Relaxed structures from a DFT study of Pt on Ag's site at the intrinsic stacking fault on (111) in Ag (Fm-3m)

They can include metastable forms, forms that only their symmetry keeps from distorting, and reference structures, such as a clean host or a free molecule. Many lattices were held, and may come from another functional. Learned potentials proposed many of the starting structures, and made any amorphous part.

A periodic cell with the fault and a point defect at one site (131 Ag and 1 Pt atoms), relaxed in r2SCAN:
132
Lattice="8.7106 -5.0291 0 0 10.0582 0 0 0 26.1051" pbc="T T T"
Ag 5.807 -3.353 2.361
Ag 1.452 -0.838 2.362
Ag 4.355 -0.838 2.362
Ag 7.259 -0.838 2.361
Ag 0 1.676 2.362
Ag 2.903 1.676 2.362
Ag 5.807 1.676 2.361
Ag 1.452 4.19 2.362
Ag 4.355 4.191 2.361
Ag 7.259 4.191 2.362
Ag 0 6.705 2.361
Ag 2.904 6.705 2.361
Ag 7.259 -4.191 4.736
Ag 2.904 -1.676 4.736
Ag 5.809 -1.678 4.736
Ag 1.452 0.838 4.737
Ag 4.355 0.838 4.736
Ag 7.259 0.838 4.735
Ag 0.001 3.353 4.736
Ag 2.903 3.353 4.736
Ag 5.805 3.351 4.736
Ag 1.452 5.87 4.736
Ag 4.355 5.867 4.735
Ag 0 8.382 4.736
Ag 4.357 -2.515 7.107
Ag 7.265 -2.518 7.116
Ag 0 0 7.112
Ag 2.904 0 7.112
Ag 5.809 -0.001 7.107
Ag 1.452 2.515 7.112
Ag 4.349 2.511 7.116
Ag 7.257 2.514 7.107
Ag 0 5.031 7.107
Ag 2.903 5.031 7.107
Ag 5.806 5.028 7.107
Ag 1.452 7.551 7.116
Ag 1.452 -0.825 9.494
Ag 4.364 -0.843 9.473
Ag 7.265 -0.84 9.481
Ag 0.011 1.67 9.494
Ag 2.893 1.67 9.494
Ag 5.802 1.672 9.481
Ag 8.709 1.683 9.481
Ag 1.452 4.201 9.473
Ag 4.349 4.189 9.481
Ag 7.25 4.186 9.473
Ag 2.905 6.712 9.481
Ag 5.812 6.701 9.481
Pt 1.452 0.838 11.847
Ag 7.279 -4.193 11.851
Ag 2.896 -1.657 11.851
Ag 5.807 -1.676 11.851
Ag 4.335 0.836 11.851
Ag 7.259 0.838 11.851
Ag 0.012 3.336 11.851
Ag 2.891 3.336 11.851
Ag 5.808 3.353 11.851
Ag 1.452 5.867 11.851
Ag 4.355 5.867 11.851
Ag 0.008 8.401 11.851
Ag 5.812 -3.356 14.226
Ag 1.452 -0.823 14.212
Ag 4.364 -0.843 14.232
Ag 7.264 -0.841 14.226
Ag 0.013 1.669 14.212
Ag 2.89 1.669 14.212
Ag 5.802 1.673 14.226
Ag 1.452 4.201 14.232
Ag 4.35 4.188 14.226
Ag 7.25 4.186 14.232
Ag -0.001 6.711 14.226
Ag 2.904 6.711 14.226
Ag 7.262 -4.188 16.597
Ag 2.9 -1.675 16.597
Ag 5.807 -1.676 16.602
Ag 1.452 0.838 16.601
Ag 4.352 0.841 16.597
Ag 7.259 0.838 16.601
Ag -0.001 3.349 16.597
Ag 2.904 3.349 16.597
Ag 5.808 3.353 16.602
Ag 1.452 5.867 16.602
Ag 4.355 5.867 16.601
Ag 0.004 8.383 16.597
Ag 4.355 -2.514 18.972
Ag 7.258 -2.514 18.974
Ag 0 0 18.973
Ag 2.904 0 18.973
Ag 5.807 0 18.972
Ag 1.452 2.515 18.973
Ag 4.356 2.515 18.974
Ag 7.259 2.515 18.972
Ag 0 5.029 18.972
Ag 2.904 5.029 18.972
Ag 5.807 5.029 18.972
Ag 1.452 7.543 18.974
Ag 5.807 -3.353 21.347
Ag 1.452 -0.838 21.346
Ag 4.355 -0.838 21.346
Ag 7.259 -0.838 21.347
Ag 0 1.676 21.346
Ag 2.904 1.676 21.346
Ag 5.807 1.676 21.347
Ag 1.452 4.191 21.346
Ag 4.355 4.191 21.347
Ag 7.259 4.191 21.346
Ag 0 6.705 21.347
Ag 2.904 6.705 21.347
Ag 7.259 -4.191 23.719
Ag 2.903 -1.676 23.719
Ag 5.807 -1.676 23.719
Ag 1.452 0.838 23.72
Ag 4.355 0.838 23.719
Ag 7.259 0.838 23.72
Ag 0 3.352 23.719
Ag 2.903 3.352 23.719
Ag 5.807 3.353 23.719
Ag 1.452 5.868 23.719
Ag 4.355 5.867 23.72
Ag 0 8.382 23.719
Ag 4.356 -2.514 26.092
Ag 7.259 -2.515 26.093
Ag 0 0 26.093
Ag 2.904 0 26.093
Ag 5.807 0 26.092
Ag 1.452 2.515 26.093
Ag 4.355 2.515 26.093
Ag 7.259 2.515 26.092
Ag 0 5.029 26.092
Ag 2.903 5.029 26.092
Ag 5.807 5.029 26.092
Ag 1.452 7.544 26.093

A periodic cell with the fault and a point defect at one site (131 Ag and 1 Pt atoms), relaxed in r2SCAN:
132
Lattice="8.7106 -5.0291 0 0 10.0582 0 0 0 26.1051" pbc="T T T"
Ag 5.807 -3.353 2.363
Ag 1.452 -0.838 2.364
Ag 4.355 -0.838 2.364
Ag 7.261 -0.84 2.365
Ag 0 1.676 2.364
Ag 2.904 1.676 2.366
Ag 5.807 1.676 2.364
Ag 1.452 4.191 2.364
Ag 4.355 4.191 2.364
Ag 7.256 4.189 2.365
Ag 0 6.705 2.363
Ag 2.904 6.708 2.365
Ag 2.904 -1.668 4.744
Ag 5.809 -1.677 4.734
Ag 1.451 0.838 4.74
Ag 4.356 0.838 4.74
Ag 7.26 0.837 4.734
Ag 0.007 3.349 4.744
Ag 5.8 3.349 4.744
Ag 2.904 3.353 4.74
Ag 8.709 3.352 4.734
Ag 1.452 5.869 4.734
Ag 4.355 5.869 4.734
Ag 7.257 5.866 4.734
Ag 4.357 -2.508 7.108
Ag 7.263 -2.519 7.108
Ag 2.904 0.013 7.124
Ag 5.816 -0.005 7.101
Ag 1.463 2.508 7.124
Ag 4.344 2.508 7.124
Ag 7.254 2.51 7.108
Ag 0.006 5.028 7.108
Ag 2.904 5.04 7.101
Ag 5.801 5.028 7.108
Ag 8.701 5.024 7.101
Ag 1.45 7.55 7.108
Ag 5.807 -3.353 9.476
Ag 1.462 -0.821 9.475
Ag 4.345 -0.821 9.475
Ag 7.259 -0.838 9.475
Ag 0.02 1.676 9.475
Pt 2.904 1.676 9.471
Ag 5.787 1.676 9.475
Ag 1.462 4.174 9.475
Ag 4.345 4.174 9.475
Ag 7.259 4.191 9.475
Ag 0 6.705 9.476
Ag 2.904 6.705 9.475
Ag 7.264 -4.187 11.846
Ag 5.801 -1.674 11.846
Ag 1.465 0.846 11.829
Ag 4.342 0.846 11.829
Ag 7.254 0.842 11.846
Ag 2.904 3.337 11.829
Ag 1.451 5.861 11.846
Ag 4.356 5.861 11.846
Ag 0.006 8.384 11.846
Ag 8.701 -1.671 11.851
Ag 5.817 3.358 11.851
Ag 2.904 8.371 11.851
Ag 5.807 -3.353 14.226
Ag 1.451 -0.834 14.221
Ag 4.356 -0.834 14.221
Ag 7.26 -0.839 14.227
Ag 0.003 1.674 14.221
Ag 2.904 1.676 14.224
Ag 5.804 1.674 14.221
Ag 1.456 4.189 14.221
Ag 4.352 4.189 14.221
Ag 7.258 4.19 14.227
Ag 0 6.705 14.226
Ag 2.904 6.706 14.227
Ag 7.259 -4.191 16.601
Ag 2.904 -1.676 16.6
Ag 5.807 -1.676 16.601
Ag 1.452 0.838 16.601
Ag 4.355 0.838 16.601
Ag 7.259 0.838 16.601
Ag 0 3.352 16.6
Ag 2.904 3.353 16.601
Ag 5.807 3.352 16.6
Ag 1.452 5.867 16.601
Ag 4.355 5.867 16.601
Ag 0 8.382 16.601
Ag 4.355 -2.514 18.975
Ag 7.259 -2.515 18.975
Ag 0 0 18.975
Ag 2.904 0 18.975
Ag 5.807 0 18.975
Ag 1.452 2.515 18.975
Ag 4.355 2.515 18.975
Ag 7.259 2.515 18.975
Ag 0 5.029 18.975
Ag 2.904 5.029 18.975
Ag 5.807 5.029 18.975
Ag 1.452 7.544 18.975
Ag 5.807 -3.353 21.349
Ag 1.452 -0.838 21.349
Ag 4.355 -0.838 21.349
Ag 7.259 -0.838 21.348
Ag 0 1.677 21.349
Ag 2.904 1.676 21.349
Ag 5.807 1.677 21.349
Ag 1.452 4.19 21.349
Ag 4.355 4.19 21.349
Ag 7.259 4.191 21.348
Ag 0 6.705 21.349
Ag 2.904 6.705 21.348
Ag 7.259 -4.191 23.721
Ag 2.904 -1.676 23.722
Ag 5.807 -1.676 23.721
Ag 1.451 0.838 23.722
Ag 4.356 0.838 23.722
Ag 7.258 0.838 23.721
Ag 0 3.353 23.722
Ag 2.904 3.353 23.722
Ag 5.807 3.353 23.722
Ag 1.452 5.867 23.721
Ag 4.355 5.867 23.721
Ag 0 8.382 23.721
Ag 4.356 -2.514 26.095
Ag 7.259 -2.515 26.095
Ag 0 0 26.096
Ag 2.904 0 26.095
Ag 5.807 0 26.096
Ag 1.452 2.514 26.095
Ag 4.355 2.514 26.095
Ag 7.259 2.514 26.095
Ag 0 5.029 26.095
Ag 2.904 5.029 26.096
Ag 5.807 5.029 26.095
Ag 1.452 7.544 26.095

A periodic cell with the fault and a point defect at one site (131 Ag and 1 Pt atoms), relaxed in r2SCAN:
132
Lattice="8.7106 -5.0291 0 0 10.0582 0 0 0 26.1051" pbc="T T T"
Ag 5.814 -3.357 2.374
Ag 1.452 -0.838 2.369
Ag 4.357 -0.84 2.363
Ag 7.259 -0.836 2.363
Ag 0 1.677 2.369
Ag 2.896 1.672 2.374
Ag 5.805 1.676 2.363
Ag 1.451 4.193 2.363
Ag 4.354 4.189 2.363
Ag 7.259 4.191 2.369
Ag 0 6.714 2.374
Ag 2.906 6.705 2.363
Ag 2.913 -1.682 4.729
Ag 5.814 -1.678 4.736
Ag 4.351 0.833 4.736
Ag 7.257 0.845 4.736
Ag 5.798 3.347 4.729
Ag 0 3.363 4.729
Ag 2.897 3.351 4.736
Ag 1.454 5.874 4.736
Ag 4.36 5.862 4.736
Ag 7.27 -4.198 4.753
Ag 1.44 0.832 4.753
Ag 0 8.395 4.753
Ag 4.355 -2.515 7.103
Ag 7.269 -2.531 7.103
Pt 0 0 7.103
Ag 2.884 0 7.103
Ag 5.807 0 7.103
Ag 1.442 2.498 7.103
Ag 4.355 2.515 7.103
Ag 7.269 2.532 7.103
Ag 0 5.029 7.103
Ag 2.904 5.029 7.103
Ag 5.827 5.029 7.103
Ag 1.442 7.561 7.103
Ag 5.798 -3.347 9.477
Ag 1.44 -0.831 9.453
Ag 4.351 -0.833 9.47
Ag 7.257 -0.845 9.47
Ag 0 1.663 9.453
Ag 2.913 1.682 9.477
Ag 5.814 1.678 9.47
Ag 1.454 4.184 9.47
Ag 4.36 4.196 9.47
Ag 7.27 4.198 9.453
Ag 0 6.695 9.477
Ag 2.897 6.707 9.47
Ag 7.258 -4.191 11.841
Ag 2.897 -1.672 11.836
Ag 5.805 -1.676 11.847
Ag 1.452 0.838 11.841
Ag 4.357 0.84 11.847
Ag 7.26 0.836 11.847
Ag 0 3.345 11.836
Ag 2.906 3.353 11.847
Ag 5.814 3.357 11.836
Ag 1.451 5.865 11.847
Ag 4.354 5.869 11.847
Ag 0 8.381 11.841
Ag 5.807 -3.353 14.227
Ag 1.451 -0.838 14.224
Ag 4.355 -0.839 14.225
Ag 7.26 -0.838 14.225
Ag 0 1.676 14.224
Ag 2.903 1.676 14.227
Ag 5.807 1.677 14.225
Ag 1.451 4.191 14.225
Ag 4.356 4.19 14.225
Ag 7.26 4.191 14.224
Ag 0 6.706 14.227
Ag 2.904 6.707 14.225
Ag 7.259 -4.191 16.602
Ag 2.903 -1.676 16.602
Ag 5.807 -1.676 16.603
Ag 1.452 0.838 16.602
Ag 4.355 0.838 16.603
Ag 7.259 0.838 16.603
Ag 0 3.352 16.602
Ag 2.903 3.353 16.603
Ag 5.808 3.353 16.602
Ag 1.452 5.867 16.603
Ag 4.355 5.867 16.603
Ag 0 8.382 16.602
Ag 4.355 -2.514 18.976
Ag 7.259 -2.515 18.977
Ag 0 0 18.977
Ag 2.903 0 18.977
Ag 5.807 0 18.977
Ag 1.452 2.514 18.977
Ag 4.356 2.515 18.976
Ag 7.259 2.515 18.977
Ag 0 5.029 18.976
Ag 2.904 5.029 18.977
Ag 5.808 5.029 18.977
Ag 1.451 7.544 18.977
Ag 4.355 -0.839 21.35
Ag 7.259 -0.838 21.35
Ag 5.807 1.677 21.35
Ag 1.451 4.191 21.35
Ag 4.356 4.19 21.35
Ag 2.904 6.706 21.35
Ag 5.807 -3.353 21.351
Ag 1.452 -0.838 21.35
Ag 0 1.677 21.35
Ag 2.904 1.676 21.351
Ag 7.258 4.191 21.35
Ag 0 6.705 21.351
Ag 7.259 -4.191 23.724
Ag 2.903 -1.676 23.725
Ag 5.807 -1.676 23.723
Ag 1.452 0.838 23.724
Ag 4.355 0.838 23.723
Ag 7.259 0.838 23.723
Ag 0 3.353 23.725
Ag 2.903 3.353 23.723
Ag 5.807 3.353 23.725
Ag 1.452 5.867 23.723
Ag 4.355 5.867 23.723
Ag 0 8.382 23.724
Ag 4.358 -2.516 26.099
Ag 7.259 -2.515 26.098
Ag 0 0 26.1
Ag 2.903 0 26.098
Ag 5.807 0 26.097
Ag 1.451 2.514 26.098
Ag 4.353 2.513 26.099
Ag 7.259 2.515 26.098
Ag 0 5.032 26.099
Ag 2.904 5.029 26.097
Ag 5.808 5.029 26.098
Ag 1.452 7.544 26.098

A periodic cell with the fault and a point defect at one site (131 Ag and 1 Pt atoms), relaxed in r2SCAN:
132
Lattice="8.7106 -5.0291 0 0 10.0582 0 0 0 26.1051" pbc="T T T"
Ag 2.904 0.014 0.01
Ag 1.464 2.508 0.01
Ag 4.343 2.508 0.01
Ag 5.807 -3.353 2.358
Ag 1.461 -0.821 2.359
Ag 4.346 -0.821 2.359
Ag 7.259 -0.838 2.358
Ag 0.019 1.676 2.359
Pt 2.904 1.676 2.36
Ag 5.788 1.676 2.359
Ag 1.462 4.174 2.359
Ag 4.346 4.174 2.359
Ag 7.259 4.191 2.358
Ag 0 6.705 2.358
Ag 2.904 6.706 2.358
Ag 7.264 -4.185 4.726
Ag 5.8 -1.675 4.726
Ag 8.7 -1.67 4.733
Ag 1.463 0.845 4.709
Ag 4.344 0.845 4.709
Ag 7.254 0.844 4.726
Ag 2.904 3.34 4.709
Ag 5.818 3.359 4.733
Ag 1.449 5.86 4.726
Ag 4.358 5.86 4.726
Ag 0.007 8.383 4.726
Ag 2.904 8.37 4.733
Ag 7.257 -2.513 7.1
Ag 0.008 0.004 7.088
Ag 2.904 -0.001 7.092
Ag 5.8 0.004 7.088
Ag 8.708 0.001 7.1
Ag 1.451 2.515 7.092
Ag 4.356 2.515 7.092
Ag 7.261 2.516 7.1
Ag 2.904 5.02 7.088
Ag 5.81 5.03 7.1
Ag 1.452 7.541 7.1
Ag 4.355 7.541 7.1
Ag 5.807 -3.353 9.472
Ag 1.452 -0.838 9.469
Ag 4.355 -0.838 9.469
Ag 7.255 -0.836 9.469
Ag 0.001 1.677 9.469
Ag 2.904 1.676 9.467
Ag 5.807 1.677 9.469
Ag 1.452 4.19 9.469
Ag 4.355 4.19 9.469
Ag 7.262 4.193 9.469
Ag 0 6.705 9.472
Ag 2.904 6.702 9.469
Ag 7.259 -4.191 11.849
Ag 2.904 -1.677 11.846
Ag 5.807 -1.676 11.849
Ag 1.452 0.839 11.847
Ag 4.355 0.839 11.847
Ag 7.259 0.839 11.849
Ag 0 3.353 11.846
Ag 2.904 3.352 11.847
Ag 5.807 3.353 11.846
Ag 1.452 5.867 11.849
Ag 4.355 5.867 11.849
Ag 0 8.382 11.849
Ag 5.807 -3.353 14.231
Ag 1.452 -0.838 14.229
Ag 4.355 -0.838 14.229
Ag 7.259 -0.838 14.229
Ag 0.001 1.677 14.229
Ag 2.904 1.676 14.231
Ag 5.807 1.677 14.229
Ag 1.452 4.19 14.229
Ag 4.355 4.19 14.229
Ag 7.259 4.191 14.229
Ag 0 6.705 14.231
Ag 2.904 6.705 14.229
Ag 7.259 -4.192 16.607
Ag 2.904 -1.676 16.607
Ag 5.808 -1.676 16.607
Ag 1.451 0.838 16.608
Ag 4.356 0.838 16.608
Ag 7.258 0.837 16.607
Ag 0 3.353 16.607
Ag 2.904 3.353 16.608
Ag 5.807 3.353 16.607
Ag 1.453 5.867 16.607
Ag 4.354 5.867 16.607
Ag 0 8.383 16.607
Ag 4.356 -2.514 18.98
Ag 7.259 -2.515 18.98
Ag 0 0 18.982
Ag 2.904 0.001 18.982
Ag 5.807 0 18.982
Ag 1.452 2.514 18.982
Ag 4.355 2.514 18.982
Ag 7.258 2.514 18.98
Ag 0.001 5.029 18.98
Ag 2.904 5.029 18.982
Ag 5.806 5.029 18.98
Ag 1.452 7.544 18.98
Ag 5.807 -3.353 21.352
Ag 1.452 -0.837 21.356
Ag 4.356 -0.837 21.356
Ag 7.263 -0.84 21.355
Ag 0.001 1.676 21.356
Ag 2.904 1.676 21.359
Ag 5.807 1.676 21.356
Ag 1.453 4.191 21.356
Ag 4.354 4.191 21.356
Ag 7.255 4.189 21.355
Ag 0 6.705 21.352
Ag 2.904 6.71 21.355
Ag 2.904 -1.667 23.736
Ag 5.81 -1.678 23.723
Ag 1.451 0.838 23.733
Ag 4.356 0.838 23.733
Ag 7.262 0.836 23.723
Ag 0.008 3.348 23.736
Ag 5.799 3.348 23.736
Ag 2.904 3.353 23.733
Ag 8.707 3.352 23.723
Ag 1.452 5.871 23.723
Ag 4.355 5.871 23.723
Ag 7.256 5.865 23.723
Ag 4.358 -2.507 26.097
Ag 7.264 -2.521 26.097
Ag 5.818 -0.006 26.09
Ag 7.253 2.508 26.097
Ag 0.008 5.027 26.097
Ag 2.904 5.042 26.09
Ag 5.799 5.027 26.097
Ag 8.7 5.023 26.09
Ag 1.449 7.552 26.097

A periodic cell with the fault and a point defect at one site (131 Ag and 1 Pt atoms), relaxed in r2SCAN:
132
Lattice="8.7106 -5.0291 0 0 10.0582 0 0 0 26.1051" pbc="T T T"
Ag 1.441 -0.832 2.336
Ag 0 1.664 2.336
Ag 7.27 4.197 2.336
Ag 5.798 -3.348 2.359
Ag 4.351 -0.833 2.353
Ag 7.257 -0.845 2.353
Ag 2.912 1.681 2.359
Ag 5.814 1.678 2.353
Ag 1.454 4.184 2.353
Ag 4.36 4.196 2.353
Ag 0 6.695 2.359
Ag 2.897 6.707 2.353
Ag 7.258 -4.191 4.718
Ag 2.897 -1.672 4.715
Ag 5.805 -1.675 4.726
Ag 1.452 0.838 4.718
Ag 4.357 0.84 4.726
Ag 7.259 0.836 4.726
Ag 0 3.345 4.715
Ag 2.906 3.354 4.726
Ag 5.814 3.357 4.715
Ag 1.451 5.865 4.726
Ag 4.353 5.869 4.726
Ag 0 8.381 4.718
Ag 4.352 -2.513 7.095
Ag 7.259 -2.515 7.095
Ag 0 0 7.093
Ag 2.903 0 7.095
Ag 5.807 0 7.098
Ag 1.452 2.514 7.095
Ag 4.358 2.516 7.095
Ag 7.26 2.515 7.095
Ag 0 5.026 7.095
Ag 2.904 5.029 7.098
Ag 5.808 5.03 7.095
Ag 1.451 7.544 7.095
Ag 5.807 -3.353 9.469
Ag 1.451 -0.838 9.47
Ag 4.355 -0.838 9.471
Ag 7.259 -0.838 9.471
Ag 0 1.676 9.47
Ag 2.904 1.676 9.469
Ag 5.807 1.676 9.471
Ag 1.452 4.191 9.471
Ag 4.355 4.191 9.471
Ag 7.259 4.191 9.47
Ag 0 6.706 9.469
Ag 2.903 6.705 9.471
Ag 7.259 -4.191 11.849
Ag 2.903 -1.676 11.848
Ag 5.807 -1.677 11.849
Ag 1.452 0.838 11.849
Ag 4.355 0.839 11.849
Ag 7.259 0.838 11.849
Ag 0 3.353 11.848
Ag 2.904 3.352 11.849
Ag 5.807 3.353 11.848
Ag 1.451 5.867 11.849
Ag 4.356 5.868 11.849
Ag 0 8.382 11.849
Ag 5.807 -3.353 14.232
Ag 1.452 -0.838 14.232
Ag 4.355 -0.839 14.232
Ag 7.259 -0.838 14.232
Ag 0 1.677 14.232
Ag 2.903 1.676 14.232
Ag 5.807 1.677 14.232
Ag 1.451 4.191 14.232
Ag 4.356 4.191 14.232
Ag 7.259 4.191 14.232
Ag 0 6.706 14.232
Ag 2.904 6.706 14.232
Ag 7.259 -4.191 16.611
Ag 2.904 -1.676 16.611
Ag 5.807 -1.676 16.61
Ag 1.451 0.838 16.611
Ag 4.355 0.838 16.61
Ag 7.259 0.838 16.61
Ag 0 3.353 16.611
Ag 2.903 3.353 16.61
Ag 5.807 3.353 16.611
Ag 1.452 5.867 16.61
Ag 4.355 5.867 16.61
Ag 0 8.382 16.611
Ag 4.358 -2.516 18.985
Ag 7.26 -2.515 18.985
Ag 0 0 18.988
Ag 2.903 0 18.985
Ag 5.807 0 18.983
Ag 1.451 2.514 18.985
Ag 4.352 2.513 18.985
Ag 7.259 2.515 18.985
Ag 0 5.032 18.985
Ag 2.904 5.029 18.983
Ag 5.808 5.029 18.985
Ag 1.452 7.544 18.985
Ag 5.814 -3.357 21.365
Ag 1.452 -0.838 21.362
Ag 4.357 -0.84 21.355
Ag 7.259 -0.836 21.355
Ag 0 1.677 21.362
Ag 2.897 1.672 21.365
Ag 5.805 1.675 21.355
Ag 1.451 4.193 21.355
Ag 4.353 4.189 21.355
Ag 7.258 4.191 21.362
Ag 0 6.714 21.365
Ag 2.906 6.705 21.355
Ag 7.27 -4.197 23.744
Ag 2.912 -1.681 23.721
Ag 5.814 -1.678 23.727
Ag 1.441 0.832 23.744
Ag 4.351 0.833 23.727
Ag 7.257 0.845 23.727
Ag 5.798 3.348 23.721
Ag 0 3.363 23.721
Ag 2.897 3.351 23.727
Ag 1.454 5.874 23.727
Ag 4.36 5.862 23.727
Ag 0 8.395 23.744
Ag 4.355 -2.515 26.093
Ag 7.268 -2.531 26.093
Pt 0 0 26.093
Ag 2.885 0 26.093
Ag 5.807 0 26.093
Ag 1.443 2.499 26.093
Ag 4.355 2.515 26.093
Ag 7.268 2.531 26.093
Ag 0 5.029 26.093
Ag 2.904 5.029 26.093
Ag 5.826 5.029 26.093
Ag 1.443 7.56 26.093
